Relaxed structures: Pnma Co2Si(100) on Pm-3m Ca3BiN(110)

4 cells of Co2Si(100) on 3 of Ca3BiN(110), with [001] along [1-10]; the film is strained by +0.0% and −1.2% in the plane and +0.6% along its normal. The learned potential PET-MAD placed the film on the substrate, for up to three pairs of terminations. DFT then relaxed up to 6 Å on each side of the interface, with the rest of the substrate held and the rest of the film rigid, and the same atoms of each slab alone.

The strained slab of Pnma Co2Si(100) alone (80 Co and 40 Si atoms), relaxed in r2SCAN+rVV10:
120
Lattice="0 6.897 0 -14.6308 0 0 0 0 25.6" pbc="T T F"
Co -14.095 3.307 7.248
Co -10.437 3.308 7.248
Co -6.779 3.308 7.248
Co -3.121 3.308 7.248
Si -14.095 1.091 7.365
Si -10.437 1.091 7.365
Si -6.779 1.091 7.364
Si -3.122 1.091 7.364
Si -12.266 4.472 7.794
Si -8.608 4.472 7.794
Si -4.95 4.472 7.794
Si -1.292 4.472 7.794
Co -12.266 6.784 8.002
Co -8.608 6.785 8.001
Co -4.95 6.785 8.001
Co -1.293 6.785 8.001
Co -12.266 2.196 8.499
Co -8.608 2.196 8.499
Co -4.95 2.196 8.499
Co -1.293 2.196 8.499
Co -14.095 5.35 8.824
Co -10.437 5.35 8.824
Co -6.779 5.35 8.825
Co -3.122 5.35 8.825
Co -14.095 0.801 9.606
Co -10.437 0.801 9.606
Co -6.779 0.8 9.606
Co -3.122 0.8 9.606
Si -14.095 3.109 9.587
Si -10.437 3.109 9.587
Si -6.779 3.109 9.588
Si -3.122 3.109 9.588
Co -12.266 4.242 10.248
Co -8.608 4.242 10.249
Co -4.95 4.242 10.249
Co -1.293 4.242 10.249
Si -12.266 6.519 10.207
Si -8.608 6.519 10.206
Si -4.95 6.518 10.206
Si -1.293 6.519 10.206
Co -12.266 1.859 10.916
Co -8.608 1.859 10.916
Co -4.95 1.859 10.916
Co -1.293 1.859 10.916
Co -14.095 5.717 11.288
Co -10.437 5.717 11.288
Co -6.779 5.717 11.288
Co -3.122 5.717 11.288
Co -14.094 3.331 11.897
Co -10.437 3.331 11.897
Co -6.779 3.331 11.897
Co -3.121 3.331 11.897
Si -14.095 1.062 12.08
Si -10.437 1.062 12.08
Si -6.779 1.062 12.08
Si -3.122 1.062 12.08
Si -12.266 4.508 12.547
Si -8.608 4.508 12.547
Si -4.95 4.508 12.547
Si -1.293 4.508 12.547
Co -12.266 6.782 12.682
Co -8.608 6.782 12.682
Co -4.95 6.782 12.682
Co -1.293 6.782 12.682
Co -12.265 2.278 13.329
Co -8.607 2.278 13.329
Co -4.95 2.278 13.329
Co -1.292 2.278 13.329
Co -14.096 5.281 13.684
Co -10.438 5.281 13.684
Co -6.781 5.281 13.684
Co -3.123 5.281 13.684
Co -14.095 0.792 14.335
Co -10.438 0.792 14.335
Co -6.78 0.792 14.335
Co -3.122 0.792 14.335
Si -14.095 3.068 14.46
Si -10.437 3.068 14.46
Si -6.78 3.068 14.46
Si -3.122 3.068 14.46
Si -12.266 6.496 14.904
Si -8.609 6.496 14.904
Si -4.951 6.496 14.904
Si -1.293 6.496 14.904
Co -12.266 4.214 15.129
Co -8.608 4.214 15.129
Co -4.95 4.214 15.129
Co -1.292 4.214 15.129
Co -12.266 1.81 15.74
Co -8.608 1.81 15.74
Co -4.951 1.81 15.74
Co -1.293 1.81 15.74
Co -14.094 5.712 16.053
Co -10.436 5.712 16.053
Co -6.779 5.712 16.053
Co -3.121 5.712 16.053
Co -14.093 3.318 16.715
Co -10.435 3.318 16.715
Co -6.777 3.318 16.715
Co -3.12 3.318 16.715
Si -14.092 1.089 17.198
Si -10.435 1.089 17.198
Si -6.777 1.089 17.198
Si -3.119 1.089 17.198
Co -12.265 6.713 17.258
Co -8.608 6.713 17.258
Co -4.95 6.713 17.258
Co -1.292 6.713 17.258
Si -12.264 4.412 17.488
Si -8.606 4.412 17.488
Si -4.948 4.412 17.488
Si -1.291 4.412 17.488
Co -12.264 2.19 18.035
Co -8.607 2.19 18.035
Co -4.949 2.19 18.035
Co -1.291 2.19 18.035
Co -14.09 5.479 18.36
Co -10.432 5.479 18.36
Co -6.775 5.479 18.36
Co -3.117 5.479 18.36
